Relaxed crystal structures

LiYGa4 (P-6m2), relaxed in PBE:
{"group": "P-6m2", "cell": {"a": 4.349, "c": 6.901}, "sites": [["Li", "1a", 0, 0, 0], ["Y", "1b", 0, 0, 0.5], ["Ga", "2h", "1/3", "2/3", 0.1914], ["Ga", "2i", "2/3", "1/3", 0.2762]]}

Y2MgGa2 (P4/mbm), relaxed in PBE:
{"group": "P4/mbm", "cell": {"a": 7.425, "c": 4.262}, "sites": [["Y", "4h", 0.1738, 0.6738, 0.5], ["Mg", "2a", 0, 0, 0], ["Ga", "4g", 0.376, 0.876, 0]]}

CaYGa2 (Pmmn), relaxed in PBE:
{"group": "Pmmn", "origin": 2, "cell": {"a": 4.336, "b": 4.179, "c": 11.148}, "sites": [["Ca", "2a", 0.25, 0.25, 0.1093], ["Ga", "2a", 0.25, 0.25, 0.8118], ["Ga", "2b", 0.25, 0.75, 0.667], ["Y", "2b", 0.25, 0.75, 0.392]]}

SrYGa2 (Pmmn), relaxed in PBE:
{"group": "Pmmn", "origin": 2, "cell": {"a": 4.401, "b": 4.239, "c": 11.832}, "sites": [["Sr", "2a", 0.25, 0.25, 0.1173], ["Ga", "2a", 0.25, 0.25, 0.7908], ["Ga", "2b", 0.25, 0.75, 0.6559], ["Y", "2b", 0.25, 0.75, 0.399]]}

BaYGa2 (Pmmn), relaxed in PBE:
{"group": "Pmmn", "origin": 2, "cell": {"a": 4.404, "b": 4.26, "c": 13.031}, "sites": [["Ba", "2a", 0.25, 0.25, 0.1332], ["Ga", "2a", 0.25, 0.25, 0.7577], ["Ga", "2b", 0.25, 0.75, 0.6415], ["Y", "2b", 0.25, 0.75, 0.4098]]}

BaGa (Cmcm), relaxed in PBE:
{"group": "Cmcm", "cell": {"a": 5.244, "b": 11.817, "c": 4.583}, "sites": [["Ba", "4c", 0, 0.144, 0.25], ["Ga", "4c", 0, 0.446, 0.25]]}

BaYGa4 (P6/mmm), relaxed in PBE:
{"group": "P6/mmm", "cell": {"a": 4.326, "c": 9.239}, "sites": [["Ba", "1a", 0, 0, 0], ["Y", "1b", 0, 0, 0.5], ["Ga", "4h", "1/3", "2/3", 0.2855]]}

BaY2Ga6 (P6/mmm), relaxed in PBE:
{"group": "P6/mmm", "cell": {"a": 4.285, "c": 13.388}, "sites": [["Ba", "1a", 0, 0, 0], ["Y", "2e", 0, 0, 0.3463], ["Ga", "4h", "1/3", "2/3", 0.1974], ["Ga", "2d", "1/3", "2/3", 0.5]]}

CsY2Ga6 (P6/mmm), relaxed in PBE:
{"group": "P6/mmm", "cell": {"a": 4.297, "c": 14.203}, "sites": [["Cs", "1a", 0, 0, 0], ["Y", "2e", 0, 0, 0.3552], ["Ga", "2d", "1/3", "2/3", 0.5], ["Ga", "4h", "1/3", "2/3", 0.2223]]}

KY2Ga6 (P6/mmm), relaxed in PBE:
{"group": "P6/mmm", "cell": {"a": 4.288, "c": 13.499}, "sites": [["K", "1a", 0, 0, 0], ["Y", "2e", 0, 0, 0.3476], ["Ga", "4h", "1/3", "2/3", 0.207], ["Ga", "2d", "1/3", "2/3", 0.5]]}

BaY4Ga5 (Cmcm), relaxed in PBE:
{"group": "Cmcm", "cell": {"a": 4.369, "b": 59.096, "c": 4.132}, "sites": [["Ba", "4c", 0, 0.22, 0.25], ["Y", "4c", 0, 0.0255, 0.25], ["Y", "4c", 0, 0.4337, 0.25], ["Y", "4c", 0, 0.6174, 0.25], ["Y", "4c", 0, 0.8419, 0.25], ["Ga", "4c", 0, 0.0779, 0.25], ["Ga", "4c", 0, 0.3048, 0.25], ["Ga", "4c", 0, 0.486, 0.25], ["Ga", "4c", 0, 0.6687, 0.25], ["Ga", "4c", 0, 0.8942, 0.25]]}
